Relaxed point defects in SrZrO3 (Pnma)

Each is one defect in a periodic cell, named by the atoms that it adds and removes. Nearby atoms may have rearranged, and its site needn't be the most stable one. Unless it was free, the lattice is the bulk crystal's, which may come from another functional.

Zr in place of one O atom (O47Sr16Zr17, charge -3, atomic moments summing to 0.7 μB), loosely relaxed in r2SCAN:
80
Lattice="0 0 11.5887 -5.8393 -8.209 5.7944 5.8393 -8.209 5.7944" pbc="T T T"
Sr -0.173 -2.172 2.937
O 1.317 -3.739 4.189
O -1.54 -3.653 4.45
O -0.145 -6.119 5.388
Zr 0.056 -8.172 5.828
Sr -2.675 -6.287 5.921
Sr 3.182 -6.02 5.902
Zr -0.022 -4.065 5.852
O 0.064 -1.979 6.272
O -4.101 -8.186 6.975
O 1.683 -7.749 7.04
O 1.649 -4.347 7.041
O 4.484 -7.961 7.288
O -1.146 -7.895 7.484
O -1.163 -4.349 7.491
O -2.603 -10.346 8.183
O 2.944 -10.229 8.305
Sr 0.163 -6.06 8.635
Zr -2.862 -12.336 8.748
Zr -2.757 -8.323 8.697
Zr 2.919 -8.141 8.667
Sr -0.364 -2.172 8.729
Zr 2.893 -12.298 8.755
Sr -0.085 -10.283 8.949
O -2.947 -6.271 8.891
O 2.769 -6.106 9.108
O 1.23 -12.059 9.879
O -4.399 -8.706 10.049
O 1.334 -8.451 9.987
O 1.134 -3.727 9.957
O 4.356 -8.449 10.186
O -1.607 -12.074 10.355
O -1.595 -8.618 10.359
O -1.803 -3.832 10.358
O -0.189 -6.142 11.096
O 0.023 -14.403 11.287
Sr 2.857 -10.159 11.528
Sr -2.884 -6.017 11.454
Zr 0.009 -0.035 11.504
Sr -3.006 -10.39 11.599
Zr -5.765 -8.155 11.638
Zr 0.012 -8.146 11.587
Sr 3.114 -6.067 11.623
Zr -0.111 -4.114 11.565
Zr 0.237 -12.342 11.881
O 0.18 -10.204 11.917
O -0.036 -2.072 11.995
O 2.247 -12.378 12.292
O 1.625 -7.786 12.874
O -4.166 -7.732 12.874
O 1.579 -4.396 12.885
O -1.429 -12.505 13.158
O 4.547 -7.815 13.157
O -1.239 -7.828 13.252
O -1.291 -4.42 13.256
O -2.792 -10.17 14.106
O 2.906 -10.184 14.073
Zr 2.583 -12.344 14.326
Sr -0.082 -9.866 14.39
Sr 0.41 -15.241 14.456
Zr 2.928 -8.155 14.477
Zr -2.91 -8.145 14.493
Sr 0.179 -6.049 14.483
Zr -2.974 -12.199 14.557
Zr -0.253 -12.782 14.982
O 2.759 -6.155 15.011
O -2.981 -6.137 15.041
O -4.607 -8.548 15.665
O 1.314 -8.448 15.795
O 4.237 -8.532 16.037
O -1.647 -8.499 16.187
O -1.882 -12.086 16.444
O 0.007 -14.306 16.764
Sr -3.217 -10.269 17.344
Sr 2.825 -10.222 17.358
Zr -0.031 -12.143 17.632
O 0.241 -10.185 17.983
O 1.691 -12.668 18.67
O -1.307 -12.905 19.094
Sr 0.213 -14.313 20.386

Zr in place of one Sr atom (O48Sr15Zr17, charge +2), loosely relaxed in r2SCAN:
80
Lattice="0 0 11.5887 -5.8393 -8.209 5.7944 5.8393 -8.209 5.7944" pbc="T T T"
Sr -0.166 -2.105 2.958
O 1.279 -3.813 4.148
O -1.641 -3.82 4.523
O -0.043 -6.157 5.401
Zr 5.819 -8.188 5.79
Sr -2.721 -6.159 5.789
Sr 3.023 -6.154 5.776
Zr 0.011 -4.099 5.793
O 0.064 -2.024 6.193
O 1.709 -7.946 7.028
O 1.708 -4.367 7.029
O -4.326 -7.619 7.204
O -1.307 -7.851 7.422
O -1.31 -4.467 7.419
O 4.78 -7.611 7.679
O -2.789 -10.245 8.24
O 3.053 -10.243 8.247
Sr -0.124 -10.277 8.699
Zr -2.914 -8.226 8.719
Zr 2.934 -8.178 8.723
Sr 0.176 -6.157 8.67
Zr 2.934 -4.136 8.723
Sr -0.126 -2.033 8.706
O 2.661 -6.157 9.144
O -3.329 -6.157 9.186
O -4.559 -8.642 9.942
O 1.271 -8.565 9.94
O 1.272 -3.747 9.94
O 1.294 -12.022 10.025
O -1.661 -8.455 10.329
O -1.665 -3.86 10.33
O -1.675 -12.013 10.387
O 4.134 -8.561 10.37
O -0.18 -14.365 11.14
O -0.04 -6.157 11.198
Sr 2.775 -10.254 11.527
Sr -3.126 -10.247 11.534
Zr 5.827 -8.201 11.51
Zr -0.019 -12.332 11.582
Zr 0.017 -8.22 11.591
Sr -2.714 -6.155 11.642
Sr 3.023 -6.158 11.625
Zr 0.014 -4.093 11.589
O 0.08 -10.304 12.049
O 0.08 -2.008 12.049
O -4.233 -7.854 12.834
O 1.656 -7.931 12.847
O 1.654 -4.38 12.844
O 1.516 -12.904 12.994
O -1.274 -7.896 13.218
O 4.576 -7.806 13.17
O -1.274 -4.416 13.217
O -1.056 -12.906 13.473
O -2.79 -10.278 14.043
O 3.05 -10.277 14.038
Zr 0.369 -14.361 14.247
Zr 2.927 -12.296 14.513
Sr -0.17 -10.213 14.544
Zr -2.915 -8.207 14.469
Zr 2.935 -8.205 14.471
Sr 0.16 -6.154 14.461
Zr -2.913 -4.105 14.468
O -3.006 -6.156 14.869
O 2.807 -6.156 14.871
O 1.27 -11.893 15.727
O 1.276 -8.501 15.735
O -4.546 -8.496 15.822
O -1.641 -8.491 16.111
O -1.708 -11.965 16.168
O 4.161 -8.506 16.186
O -0.065 -14.367 16.357
Zr -0.012 -12.323 17.306
Sr -3.064 -10.266 17.32
Sr 2.714 -10.28 17.328
Zr 0.011 -8.215 17.383
O 0.068 -10.291 17.774
O 1.609 -12.666 18.626
O -1.265 -12.723 18.963
Sr 0.18 -14.367 20.263
Zr -2.906 -12.316 20.263

One Sr vacancy (O120Sr39Zr40, charge -2), relaxed in r2SCAN:
199
Lattice="5.8393 8.209 -11.5887 5.8393 -8.209 -11.5887 -11.6785 8.209 -5.7944" pbc="T T T"
O 3.047 6.149 -26.493
Sr -0.188 6.166 -26.043
O 1.247 4.414 -24.841
O 1.327 7.773 -24.774
O 4.174 4.416 -24.422
O -1.663 7.878 -24.418
O 5.726 2.052 -23.617
Zr -0.005 4.115 -23.176
Zr 5.843 4.101 -23.176
Sr 2.741 6.165 -23.232
Zr 0.017 8.229 -23.228
Sr 8.957 2.052 -23.117
Sr -2.713 10.261 -23.135
O 0.097 6.147 -22.744
O 7.474 0.338 -21.913
O 1.661 3.776 -21.932
O 7.474 3.766 -21.913
O 1.683 8.503 -21.938
O 10.311 0.18 -21.636
O -1.264 3.776 -21.529
O 4.573 3.778 -21.532
O -1.247 8.471 -21.517
O -2.832 6.151 -20.712
O 3.039 6.152 -20.71
Sr 0.179 10.262 -20.39
Zr 8.785 0.032 -20.273
Sr 0.165 2.052 -20.317
Sr 6.008 2.052 -20.317
Zr -2.936 4.104 -20.273
Zr 2.916 4.105 -20.281
Sr -0.185 6.164 -20.258
Zr -2.909 8.201 -20.286
Zr -2.909 12.321 -20.286
O -3.001 10.261 -19.865
O -3.026 2.052 -19.841
O 2.811 2.052 -19.845
O 8.56 2.052 -19.83
O -4.596 4.418 -19.059
O 1.256 -0.327 -19.04
O 7.093 -0.337 -19.024
O 1.256 4.431 -19.04
O 7.094 4.441 -19.024
O -4.588 7.902 -19.045
O 1.261 7.883 -19.042
O -4.588 12.62 -19.045
O 4.177 -0.319 -18.627
O -1.656 4.427 -18.64
O 4.177 4.424 -18.628
O -1.668 7.881 -18.624
O -0.114 2.052 -17.805
O 5.72 2.052 -17.805
O -0.107 10.261 -17.846
Sr 2.74 -2.052 -17.426
Sr 8.59 -2.05 -17.43
Zr -0.006 -0.006 -17.376
Zr 5.849 -0.002 -17.384
Zr -0.006 4.11 -17.376
Zr 5.849 4.106 -17.384
Sr -3.104 6.132 -17.406
Sr 2.74 6.157 -17.426
Zr 0.003 8.213 -17.392
Zr -5.821 0.033 -17.336
Sr -2.745 2.053 -17.333
Sr 3.1 2.052 -17.339
Zr -5.821 4.071 -17.336
Sr -2.742 10.261 -17.348
O -5.733 6.166 -16.97
O 0.12 6.164 -16.959
O -5.732 14.357 -16.97
O 5.947 -2.056 -16.943
O 5.947 6.161 -16.943
O -4.073 0.191 -16.235
O -4.072 3.916 -16.236
O 7.502 -4.439 -16.147
O 1.673 0.318 -16.147
O 7.511 0.332 -16.143
O 1.672 3.786 -16.147
O 7.511 3.773 -16.143
O -4.173 8.535 -16.145
O 1.663 8.542 -16.144
O -4.174 11.988 -16.145
O -1.24 0.28 -15.731
O 4.587 0.324 -15.726
O -1.24 3.825 -15.731
O 4.587 3.781 -15.726
O -1.253 8.543 -15.741
O -1.254 11.98 -15.741
O 3.028 -2.053 -14.926
O -2.792 6.165 -14.905
O 3.028 6.158 -14.926
Zr 2.925 -4.104 -14.481
Zr -2.977 0.035 -14.488
Zr 2.915 -0.002 -14.486
Sr 0.107 2.053 -14.514
Sr 6.03 2.052 -14.531
Zr -2.977 4.07 -14.489
Zr 2.915 4.106 -14.486
Sr -6.027 6.148 -14.454
Zr -2.919 8.201 -14.491
Zr 2.925 8.208 -14.481
Sr -5.656 10.261 -14.522
Sr 0.177 10.262 -14.526
Zr -2.919 12.322 -14.491
Sr 5.66 -2.065 -14.425
Sr -0.202 -2.031 -14.449
Sr -0.202 6.135 -14.449
Sr 5.66 6.17 -14.425
O -2.827 2.053 -14.074
O 2.805 2.052 -14.059
O -3.026 10.261 -14.062
O -4.593 7.9 -13.253
O 1.26 -3.78 -13.239
O 1.26 -0.327 -13.244
O 1.261 4.431 -13.243
O -4.512 4.541 -13.185
O 1.26 7.885 -13.24
O 4.211 -3.783 -12.88
O 4.211 7.888 -12.879
O -1.643 -0.33 -12.848
O 4.168 -0.325 -12.83
O -7.501 4.434 -12.831
O -1.642 4.436 -12.848
O 4.169 4.43 -12.83
O -7.51 7.896 -12.833
O -1.665 7.898 -12.833
O -7.509 12.626 -12.833
O 5.745 -6.157 -12.029
O -0.096 2.052 -12.003
O 5.72 2.052 -12.025
O -5.945 10.261 -12.018
O -5.933 2.052 -11.81
Sr 2.786 -2.095 -11.597
Zr 0 -0.01 -11.601
Zr 5.842 -0.003 -11.594
Sr -2.74 2.052 -11.558
Sr 3.091 2.052 -11.553
Zr -5.822 4.084 -11.64
Zr 0 4.115 -11.601
Zr 5.842 4.108 -11.594
Sr -3.098 6.149 -11.644
Sr 2.786 6.2 -11.597
Zr -5.844 8.199 -11.587
Zr 0.003 8.212 -11.587
Sr -8.571 10.261 -11.552
Sr -2.745 10.261 -11.562
O 0.118 -2.058 -11.156
O -5.743 6.166 -11.155
O 0.119 6.162 -11.156
O 1.668 0.323 -10.347
O -4.156 3.81 -10.349
O 1.668 3.781 -10.347
O -4.178 8.538 -10.343
O 4.473 -4.287 -10.047
O -1.247 0.317 -9.938
O 4.584 0.315 -9.935
O -7.087 3.842 -9.93
O -1.248 3.788 -9.938
O 4.584 3.79 -9.935
O -7.103 8.537 -9.94
O -1.266 8.536 -9.943
O 2.986 -2.048 -9.081
O -8.671 6.163 -9.124
O -2.801 6.162 -9.121
O 2.985 6.152 -9.081
Zr 2.946 -4.137 -8.685
Sr -0.156 -2.059 -8.657
Zr -2.916 -0.005 -8.702
Zr 2.913 -0.003 -8.694
Sr 0.178 2.052 -8.743
Zr -2.916 4.11 -8.702
Zr 2.913 4.107 -8.694
Sr -6.025 6.149 -8.67
Sr -0.156 6.163 -8.657
Zr -8.775 8.21 -8.685
Zr -2.923 8.209 -8.692
O -3.022 2.052 -8.276
O 2.806 2.052 -8.261
O -4.579 4.431 -7.453
O -10.436 7.896 -7.47
O 1.246 -0.309 -7.448
O 1.246 4.413 -7.448
O -7.496 7.886 -7.051
O -1.665 -0.328 -7.042
O -7.507 4.433 -7.035
O -1.665 4.433 -7.042
O -0.118 2.052 -6.236
Sr 2.751 -2.055 -5.842
Zr -0.004 0.003 -5.796
Sr -2.744 2.052 -5.765
Zr -5.836 4.1 -5.803
Zr -0.004 4.102 -5.796
Sr -8.943 6.182 -5.818
O -5.719 6.15 -5.37
O 1.663 0.334 -4.559
O -4.176 3.771 -4.555
O -1.267 0.338 -4.159
O -1.268 3.766 -4.16
Sr 0.167 2.052 -2.924
O -3.034 2.052 -2.457
